Relaxed structures: Pbcn FeAl3Si2(001) on I4/mcm TlInSe2(211)

4 cells of FeAl3Si2(001) on 2 of TlInSe2(211), with [100] along [11-3]; the film is strained by −0.9% and −2.3% in the plane and +0.9% along its normal. The learned potential PET-MAD placed the film on the substrate, for up to three pairs of terminations. DFT then relaxed up to 6 Å on each side of the interface, with the rest of the substrate held and the rest of the film rigid, and the same atoms of each slab alone.

The interface (72 Al, 24 Fe, 28 In, 56 Se, 48 Si and 28 Tl atoms), relaxed in r2SCAN+rVV10:
256
Lattice="5.3095 10.5094 0 -8.0096 10.5094 0 0 0 50.4" pbc="T T F"
Tl -1.593 9.832 7.458
Tl -2.943 20.341 7.458
Se -5.129 14.759 7.699
Se 1.531 14.759 7.699
Se -0.194 7.074 8.004
Se -1.545 17.583 8.004
Se -5.212 10.318 8.124
Se 1.447 10.318 8.124
In -1.359 4.916 8.253
In -2.708 15.426 8.253
Se -0.392 2.559 8.772
Se -1.742 13.068 8.772
Tl -3.932 7.492 8.888
Tl 2.728 7.492 8.888
In -4.32 12.62 8.926
In 2.34 12.62 8.926
Tl 1.444 4.854 10.585
In -6.057 10.204 10.608
In 0.603 10.204 10.608
Tl 0.094 15.363 10.585
Se -1.97 9.804 10.821
Se 4.69 9.804 10.821
Se -2.015 5.405 11.28
Se -3.366 15.914 11.28
Se -5.139 12.489 11.44
Se 1.52 12.489 11.44
Se -5.221 8.089 11.908
Se 1.438 8.089 11.908
Tl -0.465 2.449 12.142
In -1.14 7.704 12.142
Tl -1.815 12.959 12.142
In -2.49 18.213 12.142
In -2.91 5.234 13.74
Tl -3.585 10.488 13.74
Tl 3.075 10.488 13.74
In -4.26 15.743 13.74
Se 1.167 4.856 13.984
Se -0.183 15.366 13.984
Se -6.915 10.962 14.472
Se -0.255 10.962 14.472
Se -2.025 7.545 14.605
Se -3.375 18.054 14.605
Se -2.097 3.141 15.093
Se -3.447 13.65 15.093
Tl -5.355 8.018 15.337
Tl 1.305 8.018 15.337
In -6.03 13.273 15.337
In 0.63 13.273 15.337
Tl -0.465 5.548 16.934
In -7.8 10.802 16.934
In -1.14 10.802 16.934
Tl -1.815 16.057 16.934
Se -3.723 10.425 17.178
Se 2.937 10.425 17.178
Se -3.795 6.021 17.666
Se 2.865 6.021 17.666
Se 1.095 2.604 17.8
Se -0.255 13.114 17.8
Se -0.327 8.709 18.288
Se -1.677 19.219 18.288
Tl -2.235 3.077 18.532
In -2.91 8.332 18.532
In 3.749 8.332 18.532
Tl -3.585 13.587 18.532
In 1.98 5.862 20.129
Tl -5.355 11.116 20.129
Tl 1.305 11.116 20.129
In 0.63 16.371 20.129
Se -0.603 5.484 20.373
Se -1.953 15.994 20.373
Se -0.675 1.08 20.861
Se -2.025 11.59 20.861
Se -3.795 8.173 20.994
Se 2.865 8.173 20.994
Se -5.217 14.278 21.482
Se 1.443 14.278 21.482
In 0.21 3.391 21.726
Tl -0.465 8.646 21.726
In -1.14 13.901 21.726
Tl -1.815 19.156 21.726
Tl -2.307 6.107 23.247
In 3.706 11.508 23.276
Tl -3.469 16.672 23.273
In -2.842 11.378 23.365
Se 1.145 11.081 23.502
Se -5.415 10.979 23.748
Se 1.151 6.558 23.955
Se -0.7 3.269 24.177
Se -2.058 13.754 24.183
Se 4.586 9.353 24.44
Se -0.236 17.145 24.402
In 2.001 8.922 24.705
Se -2.013 9.411 24.878
Tl -5.268 14.151 24.912
Tl 1.125 13.939 25.072
In -4.543 8.924 25.17
In 0.021 6.669 26.296
Se -2.419 5.916 26.388
Tl -7.293 11.811 26.521
Se -3.77 16.721 26.471
In -1.207 16.908 26.842
Tl -0.403 11.629 27.074
Se 1.146 8.855 27.183
Tl 4.174 9.281 27.498
Se -5.801 8.869 27.599
Se 2.914 12.281 27.715
In -2.065 4.328 28.521
Se 0.769 4.983 28.466
Se -0.195 15.169 28.613
Tl -2.044 8.363 28.755
Se -5.068 12.194 28.754
In -4.119 16.335 29.065
Al -4.915 8.917 29.926
Al -3.749 6.041 30.027
Al -0.927 11.205 29.983
Al 2.619 11.766 30.027
Al -6.352 13.697 30.038
Al -2.363 14.469 29.967
Al 0.087 6.829 30.066
Al -3.631 18.944 30.119
Al -4.792 11.689 31.201
Al -0.093 1.47 31.332
Al -2.236 3.91 31.331
Al 0.449 9.172 31.316
Al 2.576 6.832 31.434
Al -2.684 9.461 31.402
Al -0.051 14.65 31.431
Al -2.212 16.99 31.366
Si -7.215 9.595 31.518
Si 2.88 9.856 31.606
Si 0.715 12.273 31.612
Si -2.445 12.507 31.595
Si -1.927 6.996 31.691
Si -5.171 7.235 31.722
Si -4.582 14.864 31.683
Si 0.12 4.648 31.781
Fe -5.025 9.499 32.376
Fe 2.963 12.144 32.422
Fe -6.344 13.496 32.406
Fe -3.687 5.6 32.48
Fe 0.316 6.849 32.494
Fe -1.01 10.872 32.511
Fe -2.365 14.754 32.45
Fe -3.713 18.739 32.54
Si -6.349 11.296 33.256
Si -0.608 2.915 33.376
Si 2.012 8.25 33.417
Si -1.015 8.671 33.356
Si -3.291 10.842 33.411
Si 1.618 13.909 33.372
Si -0.657 16.094 33.42
Si -3.723 16.546 33.352
Al -3.495 7.905 33.544
Al 4.517 10.502 33.509
Al 1.201 10.642 33.527
Al -4.128 13.191 33.524
Al -1.498 18.551 33.541
Al 1.848 5.247 33.573
Al -1.486 5.354 33.613
Al -0.869 13.122 33.561
Al -3.793 5.635 34.847
Al -5.117 9.567 34.816
Al -1.115 10.871 34.85
Al 2.862 12.154 34.827
Al -6.444 13.478 34.819
Al -2.498 14.784 34.839
Al 0.213 6.922 34.853
Al -3.801 18.771 34.854
Al -0.768 3.219 36.12
Al 1.887 8.474 36.12
Al -1.402 8.606 36.122
Al -3.445 11.102 36.12
Al -6.734 11.234 36.122
Al 1.252 13.861 36.122
Al -0.79 16.356 36.12
Al -4.08 16.488 36.122
Si 1.507 5.196 36.31
Si -1.605 5.619 36.297
Si -3.825 7.824 36.31
Si 4.162 10.451 36.31
Si 1.05 10.874 36.297
Si -1.17 13.078 36.31
Si -4.282 13.501 36.297
Si -1.627 18.756 36.297
Fe 1.478 3.016 37.201
Fe -3.854 5.643 37.201
Fe 0.141 6.956 37.204
Fe 4.133 8.27 37.201
Fe -5.191 9.583 37.204
Fe -1.199 10.898 37.201
Fe 2.796 12.211 37.204
Fe -2.536 14.838 37.204
Si -0.264 1.679 38.11
Si -2.485 3.882 38.099
Si 2.391 6.934 38.11
Si 0.17 9.137 38.099
Si -2.942 9.561 38.11
Si -5.163 11.764 38.099
Si -0.287 14.816 38.11
Si -2.508 17.019 38.099
Al -0.067 4.665 38.281
Al -2.108 7.167 38.289
Al -5.399 7.292 38.281
Al -7.44 9.794 38.289
Al 2.587 9.92 38.281
Al 0.547 12.421 38.289
Al -2.745 12.547 38.281
Al -4.785 15.049 38.289
Al -3.794 5.614 39.556
Al 0.21 6.929 39.559
Al -5.122 9.557 39.559
Al -1.139 10.869 39.556
Al 2.865 12.184 39.559
Al -6.471 13.496 39.556
Al -2.467 14.812 39.559
Al -3.817 18.751 39.556
Al -0.119 1.394 40.81
Al -2.147 3.952 40.814
Al 2.536 6.648 40.81
Al 0.508 9.207 40.814
Al -2.796 9.276 40.81
Al -4.824 11.834 40.814
Al -0.141 14.53 40.81
Al -2.17 17.089 40.814
Si 0.274 4.716 41.014
Si -1.955 6.886 40.997
Si -5.058 7.343 41.014
Si 2.929 9.971 41.014
Si 0.699 12.14 40.997
Si -2.404 12.598 41.014
Si -4.633 14.768 40.997
Si -1.978 20.022 40.997
Fe -3.694 5.538 41.896
Fe 0.331 6.908 41.899
Fe -5.001 9.535 41.899
Fe -1.039 10.793 41.896
Fe 2.986 12.163 41.899
Fe -6.371 13.42 41.896
Fe -2.347 14.79 41.899
Fe -3.716 18.675 41.896
Si -0.585 3.011 42.7
Si 2.07 8.266 42.7
Si -1.093 8.597 42.69
Si -3.263 10.893 42.7
Si -6.425 11.224 42.69
Si 1.562 13.851 42.69
Si -0.608 16.148 42.7
Si -3.77 16.479 42.69
Al 1.804 5.162 42.965
Al -1.407 5.435 42.973
Al -3.528 7.789 42.965
Al 4.459 10.417 42.965
Al 1.248 10.69 42.973
Al -0.874 13.044 42.965
Al -4.084 13.318 42.973
Al -1.43 18.572 42.973

The strained slab of Pbcn FeAl3Si2(001) alone (72 Al, 24 Fe and 48 Si atoms), relaxed in r2SCAN+rVV10:
144
Lattice="5.3095 10.5094 0 -8.0096 10.5094 0 0 0 26.88" pbc="T T F"
Al -3.598 6.099 6.946
Al -0.916 11.326 6.945
Al -6.237 13.873 6.945
Al -3.57 19.131 6.944
Al 0.13 6.513 6.954
Al -5.19 9.039 6.96
Al 2.771 11.77 6.955
Al -2.524 14.333 6.957
Al -0.043 1.514 8.216
Al -2.205 3.847 8.231
Al 2.615 6.771 8.217
Al 0.452 9.098 8.229
Al -2.718 9.411 8.217
Al -4.882 11.7 8.241
Al -0.06 14.668 8.213
Al -2.228 16.958 8.241
Si -4.563 14.894 8.55
Si 0.194 4.601 8.604
Si -1.888 7.017 8.568
Si -7.217 9.64 8.557
Si 2.852 9.856 8.602
Si 0.764 12.277 8.579
Si -5.154 7.22 8.684
Si -2.495 12.476 8.653
Fe -3.664 5.596 9.443
Fe 0.297 6.853 9.448
Fe -1.009 10.851 9.442
Fe 2.952 12.107 9.448
Fe -6.345 13.473 9.441
Fe -3.69 18.728 9.442
Fe -5.037 9.475 9.454
Fe -2.384 14.73 9.454
Si -0.607 2.908 10.293
Si 2.048 8.163 10.293
Si -1.024 8.669 10.282
Si -3.285 10.781 10.308
Si -6.368 11.292 10.286
Si 1.629 13.925 10.284
Si -0.631 16.028 10.311
Si -3.713 16.545 10.286
Al 1.846 5.253 10.478
Al -1.454 5.351 10.49
Al -3.467 7.891 10.5
Al 4.5 10.508 10.48
Al 1.201 10.602 10.491
Al -0.823 13.142 10.494
Al -4.147 13.239 10.495
Al -1.497 18.495 10.504
Al -3.77 5.626 11.784
Al 0.209 6.908 11.785
Al -5.131 9.535 11.79
Al -1.115 10.879 11.784
Al 2.863 12.163 11.786
Al -6.457 13.51 11.782
Al -2.479 14.788 11.79
Al -3.806 18.763 11.783
Al -0.773 3.222 13.064
Al 1.881 8.476 13.064
Al -1.408 8.608 13.066
Al -3.451 11.104 13.064
Al -6.74 11.236 13.066
Al 1.247 13.863 13.066
Al -0.796 16.358 13.064
Al -4.085 16.491 13.066
Si -1.61 5.621 13.242
Si 1.045 10.876 13.242
Si -4.288 13.503 13.242
Si -1.633 18.758 13.242
Si 1.502 5.199 13.254
Si -3.83 7.826 13.254
Si 4.156 10.453 13.254
Si -1.176 13.081 13.254
Fe 1.473 3.018 14.146
Fe -3.859 5.645 14.146
Fe 0.135 6.958 14.148
Fe 4.127 8.273 14.146
Fe -5.197 9.585 14.148
Fe -1.205 10.9 14.146
Fe 2.79 12.213 14.148
Fe -2.542 14.84 14.148
Si -2.491 3.884 15.043
Si 0.164 9.139 15.043
Si -5.168 11.766 15.043
Si -2.514 17.021 15.043
Si -0.27 1.682 15.055
Si 2.385 6.936 15.055
Si -2.947 9.564 15.055
Si -0.292 14.818 15.055
Al -0.073 4.667 15.226
Al -2.113 7.169 15.233
Al -5.405 7.295 15.226
Al -7.446 9.796 15.233
Al 2.582 9.922 15.226
Al 0.541 12.424 15.233
Al -2.75 12.549 15.226
Al -4.791 15.051 15.233
Al -3.8 5.616 16.5
Al 0.205 6.932 16.503
Al -5.128 9.559 16.503
Al -1.145 10.871 16.5
Al 2.859 12.186 16.503
Al -6.477 13.498 16.5
Al -2.473 14.814 16.503
Al -3.822 18.753 16.5
Al -0.124 1.396 17.754
Al -2.152 3.955 17.758
Al 2.531 6.65 17.754
Al 0.502 9.209 17.758
Al -2.802 9.278 17.754
Al -4.83 11.837 17.758
Al -0.147 14.533 17.754
Al -2.175 17.091 17.758
Si -1.961 6.888 17.942
Si 0.694 12.143 17.942
Si -4.638 14.77 17.942
Si -1.984 20.025 17.942
Si 0.268 4.718 17.958
Si -5.064 7.346 17.958
Si 2.923 9.973 17.958
Si -2.409 12.6 17.958
Fe -3.699 5.54 18.84
Fe 0.325 6.91 18.844
Fe -5.007 9.538 18.844
Fe -1.045 10.795 18.84
Fe 2.98 12.165 18.844
Fe -6.377 13.422 18.84
Fe -2.352 14.792 18.844
Fe -3.722 18.677 18.84
Si -0.591 3.014 19.645
Si 2.064 8.268 19.645
Si -1.098 8.599 19.635
Si -3.268 10.896 19.645
Si -6.431 11.226 19.635
Si 1.556 13.854 19.635
Si -0.614 16.15 19.645
Si -3.776 16.481 19.635
Al 1.798 5.164 19.91
Al -1.412 5.438 19.918
Al -3.534 7.791 19.91
Al 4.453 10.419 19.91
Al 1.242 10.692 19.918
Al -0.879 13.046 19.91
Al -4.09 13.32 19.918
Al -1.435 18.574 19.918

The interface (72 Al, 24 Fe, 28 In, 56 Se, 48 Si and 28 Tl atoms), relaxed in r2SCAN+rVV10:
256
Lattice="5.3095 10.5094 0 -8.0096 10.5094 0 0 0 50.4" pbc="T T F"
Tl -1.593 9.832 7.077
Tl -2.943 20.341 7.077
Se -5.129 14.759 7.317
Se 1.531 14.759 7.317
Se -0.194 7.074 7.622
Se -1.545 17.583 7.622
Se -5.212 10.318 7.743
Se 1.447 10.318 7.743
In -1.359 4.916 7.872
In -2.708 15.426 7.872
Se -0.392 2.559 8.39
Se -1.742 13.068 8.39
Tl -3.932 7.492 8.506
Tl 2.728 7.492 8.506
In -4.32 12.62 8.544
In 2.34 12.62 8.544
Tl 1.444 4.854 10.203
In -6.057 10.204 10.227
In 0.603 10.204 10.227
Tl 0.094 15.363 10.203
Se -1.97 9.804 10.439
Se 4.69 9.804 10.439
Se -2.015 5.405 10.899
Se -3.366 15.914 10.899
Se -5.139 12.489 11.058
Se 1.52 12.489 11.058
Se -5.221 8.089 11.527
Se 1.438 8.089 11.527
Tl -0.465 2.449 11.761
In -1.14 7.704 11.761
Tl -1.815 12.959 11.761
In -2.49 18.213 11.761
In -2.91 5.234 13.358
Tl -3.585 10.488 13.358
Tl 3.075 10.488 13.358
In -4.26 15.743 13.358
Se 1.167 4.856 13.602
Se -0.183 15.366 13.602
Se -6.915 10.962 14.09
Se -0.255 10.962 14.09
Se -2.025 7.545 14.223
Se -3.375 18.054 14.223
Se -2.097 3.141 14.711
Se -3.447 13.65 14.711
Tl -5.355 8.018 14.955
Tl 1.305 8.018 14.955
In -6.03 13.273 14.955
In 0.63 13.273 14.955
Tl -0.465 5.548 16.553
In -7.8 10.802 16.553
In -1.14 10.802 16.553
Tl -1.815 16.057 16.553
Se -3.723 10.425 16.797
Se 2.937 10.425 16.797
Se -3.795 6.021 17.285
Se 2.865 6.021 17.285
Se 1.095 2.604 17.418
Se -0.255 13.114 17.418
Se -0.327 8.709 17.906
Se -1.677 19.219 17.906
Tl -2.235 3.077 18.15
In -2.91 8.332 18.15
In 3.749 8.332 18.15
Tl -3.585 13.587 18.15
In 1.98 5.862 19.747
Tl -5.355 11.116 19.747
Tl 1.305 11.116 19.747
In 0.63 16.371 19.747
Se -0.603 5.484 19.991
Se -1.953 15.994 19.991
Se -0.675 1.08 20.479
Se -2.025 11.59 20.479
Se -3.795 8.173 20.613
Se 2.865 8.173 20.613
Se -5.217 14.278 21.101
Se 1.443 14.278 21.101
In 0.21 3.391 21.345
Tl -0.465 8.646 21.345
In -1.14 13.901 21.345
Tl -1.815 19.156 21.345
Tl -2.301 6.088 22.802
Tl -3.547 16.67 22.753
In 3.772 11.423 22.949
In -2.846 11.399 22.974
Se 1.217 10.941 23.272
Se -5.445 11.02 23.256
Se 1.223 6.696 23.568
Se -0.208 17.123 23.681
Se -0.66 3.242 23.806
Se -2.027 13.739 23.803
Se -2.056 9.33 24.344
Se 4.674 9.413 24.322
In -4.616 8.904 24.536
Tl 1.128 13.816 24.527
In 2.136 8.913 24.71
Tl -5.298 14.01 24.696
In 0.146 6.258 25.839
Se -3.742 16.744 25.803
Se -2.428 6.034 25.973
In -1.188 16.712 26.069
Tl -7.411 11.563 26.31
Se 2.805 12.088 26.904
Se -5.666 8.574 26.998
Se 0.88 8.523 27.166
Tl -2.216 8.633 27.525
Se -0.164 14.846 27.628
Se 1.08 4.715 27.741
In -2.495 4.204 27.823
Se -4.426 11.788 27.89
Tl -0.636 11.609 28.128
In -4.292 15.997 28.238
Tl -3.506 19.372 28.224
Al -4.903 9.756 29.038
Al 0.604 6.806 29.101
Al 3.136 12.074 29.22
Al -2.101 14.737 29.19
Al -4.428 12.162 30.299
Al -1.748 4.178 30.396
Al -2.208 9.559 30.438
Al 0.444 14.985 30.386
Al -1.784 17.27 30.41
Al 0.465 1.832 30.469
Si -1.498 7.096 30.507
Al 3.107 7.053 30.456
Al 0.906 9.382 30.467
Si -4.659 7.415 30.732
Si -6.867 9.848 30.707
Si 1.105 12.495 30.716
Si 3.346 10.062 30.798
Si -1.955 12.751 30.768
Si 0.662 4.768 30.852
Si -4.163 15 30.868
Fe -4.543 9.708 31.412
Fe 0.803 7.087 31.492
Fe -0.55 11.057 31.537
Fe 3.449 12.358 31.519
Fe -3.217 5.813 31.568
Fe -5.862 13.699 31.621
Fe -1.897 14.996 31.567
Fe -3.217 18.967 31.585
Si -2.827 11.038 32.347
Si -5.846 11.497 32.346
Si -0.606 8.826 32.398
Si 2.093 14.135 32.382
Si -3.26 16.774 32.416
Si -0.159 3.177 32.517
Si 2.519 8.413 32.467
Si -0.16 16.305 32.466
Al -1.004 5.666 32.59
Al -3.014 8.076 32.56
Al 4.984 10.752 32.635
Al 1.662 10.874 32.616
Al -0.372 13.371 32.636
Al -0.986 18.74 32.589
Al 2.308 5.5 32.653
Al -3.623 13.403 32.698
Al -3.293 5.856 33.896
Al 0.68 7.164 33.895
Al -4.627 9.771 33.865
Al -0.65 11.08 33.882
Al 3.325 12.404 33.903
Al -5.967 13.728 33.919
Al -1.993 15.048 33.913
Al -3.294 18.989 33.903
Al -0.278 3.451 35.176
Al 2.377 8.705 35.176
Al -0.913 8.837 35.178
Al -2.956 11.333 35.176
Al -6.245 11.465 35.178
Al 1.742 14.092 35.178
Al -0.301 16.587 35.176
Al -3.59 16.719 35.178
Si 1.997 5.427 35.366
Si -1.115 5.85 35.353
Si -3.335 8.055 35.366
Si -6.447 8.477 35.353
Si 4.652 10.682 35.366
Si 1.54 11.105 35.353
Si -0.681 13.309 35.366
Si -3.792 13.732 35.353
Fe -3.364 5.874 36.257
Fe 0.631 7.187 36.26
Fe -4.702 9.814 36.26
Fe -0.709 11.129 36.257
Fe 3.285 12.442 36.26
Fe -6.042 13.756 36.257
Fe -2.047 15.069 36.26
Fe -3.387 19.011 36.257
Si 0.225 1.91 37.166
Si -1.996 4.113 37.155
Si 2.88 7.165 37.166
Si 0.659 9.368 37.155
Si -2.452 9.793 37.166
Si -4.673 11.995 37.155
Si 0.203 15.047 37.166
Si -2.018 17.25 37.155
Al 0.422 4.896 37.337
Al -1.618 7.398 37.345
Al -4.91 7.524 37.337
Al -6.95 10.025 37.345
Al 3.077 10.151 37.337
Al 1.037 12.652 37.345
Al -2.255 12.778 37.337
Al -4.296 15.28 37.345
Al -3.294 5.837 38.628
Al 0.707 7.17 38.606
Al -4.625 9.797 38.606
Al -0.639 11.092 38.628
Al 3.362 12.425 38.606
Al -5.971 13.719 38.628
Al -1.97 15.052 38.606
Al -3.316 18.974 38.628
Al 0.372 1.609 39.884
Al -1.659 4.157 39.925
Al 3.027 6.863 39.884
Al 0.996 9.412 39.925
Al -2.305 9.491 39.884
Al -4.336 12.039 39.925
Al 0.35 14.745 39.884
Al -1.682 17.294 39.925
Si 0.774 4.948 40.097
Si -1.438 7.113 40.108
Si -4.558 7.575 40.097
Si -6.77 9.74 40.108
Si 3.429 10.202 40.097
Si 1.217 12.368 40.108
Si -1.903 12.83 40.097
Si -4.116 14.995 40.108
Fe 0.817 7.114 40.909
Fe -4.516 9.741 40.909
Fe 3.471 12.368 40.909
Fe -1.861 14.996 40.909
Fe -3.193 5.778 40.967
Fe -0.538 11.033 40.967
Fe -5.87 13.66 40.967
Fe -3.215 18.915 40.967
Si -0.038 3.235 41.799
Si 2.617 8.49 41.799
Si -0.621 8.883 41.838
Si -2.716 11.117 41.799
Si -5.953 11.51 41.838
Si 2.034 14.137 41.838
Si -0.061 16.372 41.799
Si -3.299 16.765 41.838
Al 2.283 5.35 42.111
Al -0.968 5.646 42.126
Al -3.05 7.978 42.111
Al -6.3 8.274 42.126
Al 4.937 10.605 42.111
Al 1.687 10.901 42.126
Al -0.395 13.232 42.111
Al -3.645 13.529 42.126
Al 0.846 7.397 43.349
Al -4.486 10.025 43.349
Al 3.501 12.652 43.349
Al -1.831 15.28 43.349

The strained slab of Pbcn FeAl3Si2(001) alone (72 Al, 24 Fe and 48 Si atoms), relaxed in r2SCAN+rVV10:
144
Lattice="5.3095 10.5094 0 -8.0096 10.5094 0 0 0 28" pbc="T T F"
Al 0.548 6.881 6.88
Al -4.784 9.508 6.88
Al 3.203 12.135 6.88
Al -2.129 14.763 6.88
Al 0.449 1.753 8.152
Al -1.745 4.131 8.167
Al 3.104 7.007 8.152
Al 0.909 9.385 8.167
Al -2.229 9.635 8.152
Al -4.423 12.013 8.167
Al 0.427 14.889 8.152
Al -1.768 17.267 8.167
Si -1.516 7.185 8.426
Si -6.848 9.812 8.426
Si 1.139 12.439 8.426
Si -4.193 15.067 8.426
Si 0.709 4.81 8.457
Si -4.623 7.437 8.457
Si 3.364 10.065 8.457
Si -1.968 12.692 8.457
Fe -3.202 5.799 9.287
Fe 0.789 7.092 9.319
Fe -4.543 9.72 9.319
Fe -0.548 11.053 9.287
Fe 3.444 12.347 9.319
Fe -5.88 13.681 9.287
Fe -1.888 14.974 9.319
Fe -3.225 18.935 9.286
Si -0.579 8.851 10.14
Si -5.911 11.479 10.14
Si 2.076 14.106 10.14
Si -3.256 16.733 10.14
Si -0.14 3.154 10.165
Si 2.515 8.409 10.165
Si -2.817 11.036 10.165
Si -0.162 16.291 10.165
Al 2.295 5.46 10.349
Al -0.97 5.594 10.339
Al -3.037 8.087 10.349
Al 4.95 10.715 10.349
Al 1.684 10.848 10.339
Al -0.382 13.342 10.349
Al -3.648 13.476 10.339
Al -0.993 18.731 10.339
Al -3.297 5.82 11.631
Al 0.673 7.128 11.642
Al -4.66 9.755 11.642
Al -0.642 11.075 11.631
Al 3.327 12.382 11.642
Al -5.975 13.702 11.631
Al -2.005 15.01 11.642
Al -3.32 18.957 11.631
Al -0.298 3.435 12.914
Al 2.357 8.689 12.914
Al -0.933 8.822 12.916
Al -2.976 11.317 12.914
Al -6.265 11.449 12.916
Al 1.722 14.076 12.916
Al -0.321 16.571 12.914
Al -3.61 16.704 12.916
Si 1.977 5.412 13.104
Si -1.135 5.834 13.092
Si -3.355 8.039 13.104
Si 4.631 10.666 13.104
Si 1.52 11.089 13.092
Si -0.701 13.294 13.104
Si -3.813 13.716 13.092
Si -1.158 18.971 13.092
Fe -3.384 5.858 13.996
Fe 0.61 7.171 13.998
Fe -4.722 9.799 13.998
Fe -0.73 11.113 13.996
Fe 3.265 12.426 13.998
Fe -6.062 13.74 13.996
Fe -2.067 15.053 13.998
Fe -3.407 18.995 13.996
Si 0.205 1.895 14.905
Si -2.016 4.097 14.893
Si 2.86 7.149 14.905
Si 0.639 9.352 14.893
Si -2.472 9.777 14.905
Si -4.693 11.979 14.893
Si 0.183 15.031 14.905
Si -2.038 17.234 14.893
Al 0.402 4.88 15.076
Al -1.638 7.382 15.083
Al -4.93 7.508 15.076
Al -6.97 10.009 15.083
Al 3.057 10.135 15.076
Al 1.017 12.637 15.083
Al -2.275 12.762 15.076
Al -4.316 15.264 15.083
Al 0.687 7.154 16.344
Al -4.645 9.781 16.344
Al 3.342 12.409 16.344
Al -1.99 15.036 16.344
Al -3.314 5.821 16.366
Al -0.659 11.076 16.366
Al -5.991 13.703 16.366
Al -3.336 18.958 16.366
Al 0.352 1.593 17.623
Al 3.007 6.848 17.623
Al -2.325 9.475 17.623
Al 0.33 14.73 17.623
Al -1.679 4.141 17.664
Al 0.976 9.396 17.664
Al -4.356 12.023 17.664
Al -1.702 17.278 17.664
Si 0.754 4.932 17.835
Si -1.458 7.097 17.846
Si -4.578 7.559 17.835
Si -6.79 9.725 17.846
Si 3.409 10.186 17.835
Si 1.197 12.352 17.846
Si -1.923 12.814 17.835
Si -4.136 14.979 17.846
Fe 0.797 7.098 18.648
Fe -4.536 9.725 18.648
Fe 3.451 12.352 18.648
Fe -1.881 14.98 18.648
Fe -3.213 5.763 18.706
Fe -0.558 11.017 18.706
Fe -5.89 13.645 18.706
Fe -3.235 18.899 18.706
Si -0.058 3.219 19.537
Si 2.597 8.474 19.537
Si -2.736 11.101 19.537
Si -0.081 16.356 19.537
Si -0.641 8.867 19.577
Si -5.973 11.494 19.577
Si 2.014 14.122 19.577
Si -3.319 16.749 19.577
Al 2.262 5.334 19.85
Al -3.07 7.962 19.85
Al 4.917 10.589 19.85
Al -0.415 13.216 19.85
Al -0.988 5.631 19.865
Al 1.667 10.885 19.865
Al -3.665 13.513 19.865
Al -1.01 18.767 19.865
Al 0.826 7.382 21.087
Al -4.506 10.009 21.087
Al 3.481 12.636 21.087
Al -1.851 15.264 21.087
